Relaxed structures: GaSb/AlSb on InAs0.8125P0.1875(110)

Each layer is strained to the substrate's lattice, and an alloy is one quasirandom cell.

Bulk AlSb, strained in its (110) plane (AlSb), relaxed in r2SCAN+rVV10:
{"group": "Imm2", "cell": {"a": 4.277, "b": 4.415, "c": 6.048}, "sites": [["Al", "2a", 0, 0, 0.0026], ["Sb", "2b", 0, 0.5, 0.2474]]}

A superlattice of the two layers (8 Al, 8 Ga and 16 Sb atoms), relaxed in r2SCAN:
32
Lattice="4.2766 0 0 0 6.048 0 0 0 35.0402" pbc="T T T"
Ga 0 0.014 1.086
Sb 2.138 4.536 1.084
Sb 0 1.515 3.254
Ga 2.138 3.041 3.257
Ga 0 0.016 5.427
Sb 2.138 4.537 5.429
Sb 0 1.512 7.602
Ga 2.138 3.039 7.602
Ga 0 0.015 9.775
Sb 2.138 4.535 9.777
Sb 0 1.511 11.95
Ga 2.138 3.038 11.951
Ga 0 0.014 14.123
Sb 2.138 4.536 14.126
Sb 0 1.509 16.298
Ga 2.138 3.036 16.296
Al 0 0.008 18.49
Sb 2.138 4.513 18.489
Sb 0 1.487 20.699
Al 2.138 3.031 20.696
Al 0 0.008 22.905
Sb 2.138 4.513 22.903
Sb 0 1.489 25.11
Al 2.138 3.032 25.109
Al 0 0.008 27.316
Sb 2.138 4.514 27.315
Sb 0 1.489 29.522
Al 2.138 3.032 29.52
Al 0 0.008 31.729
Sb 2.138 4.513 31.725
Sb 0 1.491 33.934
Al 2.138 3.034 33.933
